Relaxed crystal structures

NiB4O7 (Cmcm), relaxed in r2SCAN:
{"group": "Cmcm", "cell": {"a": 10.851, "b": 6.341, "c": 5.179}, "sites": [["Ni", "4c", 0, 0.241, 0.25], ["B", "8e", 0.2013, 0, 0], ["B", "8g", 0.1158, 0.6834, 0.25], ["O", "4c", 0, 0.5653, 0.25], ["O", "8g", 0.2225, 0.5224, 0.25], ["O", "16h", 0.1262, 0.1866, 0.5228]]}

FeBO3 (R-3c), relaxed in PBE+U:
{"group": "R-3c", "cell": {"a": 4.678, "c": 14.744}, "sites": [["Fe", "6b", 0, 0, 0], ["B", "6a", 0, 0, 0.25], ["O", "18e", 0.2962, 0, 0.25]]}

Co2B2O5 (P-1), relaxed in r2SCAN:
{"group": "P-1", "cell": {"a": 3.162, "b": 6.157, "c": 9.201, "alpha": 104.32, "beta": 90.58, "gamma": 91.89}, "sites": [["Co", "2i", 0.7285, 0.218, 0.3585], ["Co", "2i", 0.2372, 0.3734, 0.1005], ["B", "2i", 0.7006, 0.6834, 0.3547], ["B", "2i", 0.3362, 0.8832, 0.1696], ["O", "2i", 0.2614, 0.6985, 0.0547], ["O", "2i", 0.218, 0.0954, 0.1809], ["O", "2i", 0.7421, 0.4788, 0.2561], ["O", "2i", 0.5638, 0.8634, 0.2995], ["O", "2i", 0.7729, 0.7214, 0.5034]]}

Cu2B2O5 (P-1), relaxed in r2SCAN:
{"group": "P-1", "cell": {"a": 3.323, "b": 6.09, "c": 9.446, "alpha": 101.96, "beta": 99.51, "gamma": 94.05}, "sites": [["Cu", "2i", 0.666, 0.217, 0.3544], ["Cu", "2i", 0.2389, 0.384, 0.1061], ["B", "2i", 0.6996, 0.6934, 0.3691], ["B", "2i", 0.3296, 0.8801, 0.1668], ["O", "2i", 0.2036, 0.6875, 0.0624], ["O", "2i", 0.2623, 0.0957, 0.165], ["O", "2i", 0.6763, 0.4864, 0.2755], ["O", "2i", 0.5659, 0.8705, 0.3039], ["O", "2i", 0.825, 0.7377, 0.5145]]}

MoB2O6 (Pmn21), relaxed in r2SCAN:
{"group": "Pmn2_1", "cell": {"a": 13.264, "b": 3.883, "c": 4.289}, "sites": [["Mo", "2a", 0, -0.1057, 0.364], ["O", "2a", 0, 0.865, 0.971], ["O", "2a", 0, 0.3361, 0.4337], ["O", "4b", 0.137, 0.8066, 0.4638], ["B", "4b", 0.2123, 0.5993, 0.3531], ["O", "4b", 0.215, -0.4606, 0.0395]]}

MoB2O6 (Pmn21), relaxed in r2SCAN+U:
{"group": "Pmn2_1", "cell": {"a": 13.299, "b": 3.873, "c": 4.288}, "sites": [["Mo", "2a", 0, 0.8911, 0.364], ["O", "2a", 0, 0.8622, 0.9709], ["O", "2a", 0, 0.3346, 0.4343], ["O", "4b", 0.1368, 0.8054, 0.4638], ["B", "4b", 0.2122, 0.599, 0.3532], ["O", "4b", 0.215, 0.5384, 0.0396]]}
